Relaxed structures from a DFT study of the reaction MoH2Cp2* + O* → MoH2(cyclo[CCHCHCHCH])(Cp)* + OH* on Mo(110) precovered with 11.4 O per nm²

They can include metastable forms and reference structures, such as a clean host or a free molecule. Learned potentials proposed many of the starting structures, and made any amorphous part.

A slab (Mo100O20), relaxed in rev-vdW-DF2 with the first 50 atoms held:
120
Lattice="13.6343 0 0 -4.5448 12.8545 0 0 0 25" pbc="T T F"
Mo 0 0 6
Mo 2.727 0 6
Mo 5.454 0 6
Mo 8.181 0 6
Mo 10.907 0 6
Mo -0.909 2.571 6
Mo 1.818 2.571 6
Mo 4.545 2.571 6
Mo 7.272 2.571 6
Mo 9.998 2.571 6
Mo -1.818 5.142 6
Mo 0.909 5.142 6
Mo 3.636 5.142 6
Mo 6.363 5.142 6
Mo 9.089 5.142 6
Mo -2.727 7.713 6
Mo 0 7.713 6
Mo 2.727 7.713 6
Mo 5.454 7.713 6
Mo 8.181 7.713 6
Mo -3.636 10.284 6
Mo -0.909 10.284 6
Mo 1.818 10.284 6
Mo 4.545 10.284 6
Mo 7.272 10.284 6
Mo 0.909 1.286 8.226
Mo 3.636 1.286 8.226
Mo 6.363 1.286 8.226
Mo 9.089 1.286 8.226
Mo 11.816 1.286 8.226
Mo 0 3.856 8.226
Mo 2.727 3.856 8.226
Mo 5.454 3.856 8.226
Mo 8.181 3.856 8.226
Mo 10.907 3.856 8.226
Mo -0.909 6.427 8.226
Mo 1.818 6.427 8.226
Mo 4.545 6.427 8.226
Mo 7.272 6.427 8.226
Mo 9.999 6.427 8.226
Mo -1.818 8.998 8.226
Mo 0.909 8.998 8.226
Mo 3.636 8.998 8.226
Mo 6.363 8.998 8.226
Mo 9.089 8.998 8.226
Mo -2.727 11.569 8.226
Mo 0 11.569 8.226
Mo 2.727 11.569 8.226
Mo 5.454 11.569 8.226
Mo 8.181 11.569 8.226
Mo 9.087 5.15 10.444
Mo 11.794 5.166 10.445
Mo -0.017 7.749 10.424
Mo 8.167 7.732 10.439
Mo 10.89 7.713 10.414
Mo 2.693 0.024 10.467
Mo 5.435 0.013 10.467
Mo 13.601 0.018 10.469
Mo 1.757 2.612 10.486
Mo 4.507 2.601 10.469
Mo 7.25 2.579 10.462
Mo 9.98 2.563 10.454
Mo 12.678 2.598 10.478
Mo 0.867 5.183 10.465
Mo 3.594 5.177 10.485
Mo 6.353 5.167 10.475
Mo 2.712 7.735 10.456
Mo 5.446 7.726 10.47
Mo -0.931 10.293 10.451
Mo 1.806 10.296 10.473
Mo 4.544 10.284 10.472
Mo 7.261 10.293 10.458
Mo 9.977 10.287 10.455
Mo 3.624 12.848 10.466
Mo 6.351 12.848 10.468
Mo 8.062 3.808 12.637
Mo 9.947 6.454 12.568
Mo -0.99 6.618 12.596
Mo 9.145 8.971 12.581
Mo -1.811 9.117 12.649
Mo -2.746 11.707 12.634
Mo 6.245 1.324 12.717
Mo 8.977 1.262 12.705
Mo 11.705 1.304 12.711
Mo 0.781 1.404 12.729
Mo 3.526 1.412 12.713
Mo 10.677 3.808 12.747
Mo 5.296 3.892 12.709
Mo -0.19 3.973 12.726
Mo 2.542 3.971 12.731
Mo 7.258 6.362 12.673
Mo 4.442 6.484 12.706
Mo 1.668 6.57 12.707
Mo 6.377 8.956 12.726
Mo 0.861 9.111 12.656
Mo 3.591 9.053 12.71
Mo 2.672 11.633 12.727
Mo 5.415 11.573 12.72
Mo 8.191 11.569 12.723
Mo -0.045 11.692 12.704
O 11.482 5.392 13.722
O 6.804 4.756 13.847
O 7.892 9.845 13.833
O 7.677 2.237 13.874
O -0.56 2.346 13.885
O 2.193 2.335 13.901
O 4.939 2.269 13.909
O 10.361 2.254 13.912
O 3.99 4.836 13.88
O 1.15 4.963 13.878
O 5.96 7.296 13.86
O 3.09 7.413 13.877
O 5.044 9.914 13.882
O -0.508 10.009 13.865
O 2.239 9.967 13.876
O 4.091 12.5 13.919
O 6.849 12.504 13.881
O -4.049 12.563 13.864
O -1.385 12.601 13.866
O 1.352 12.566 13.922
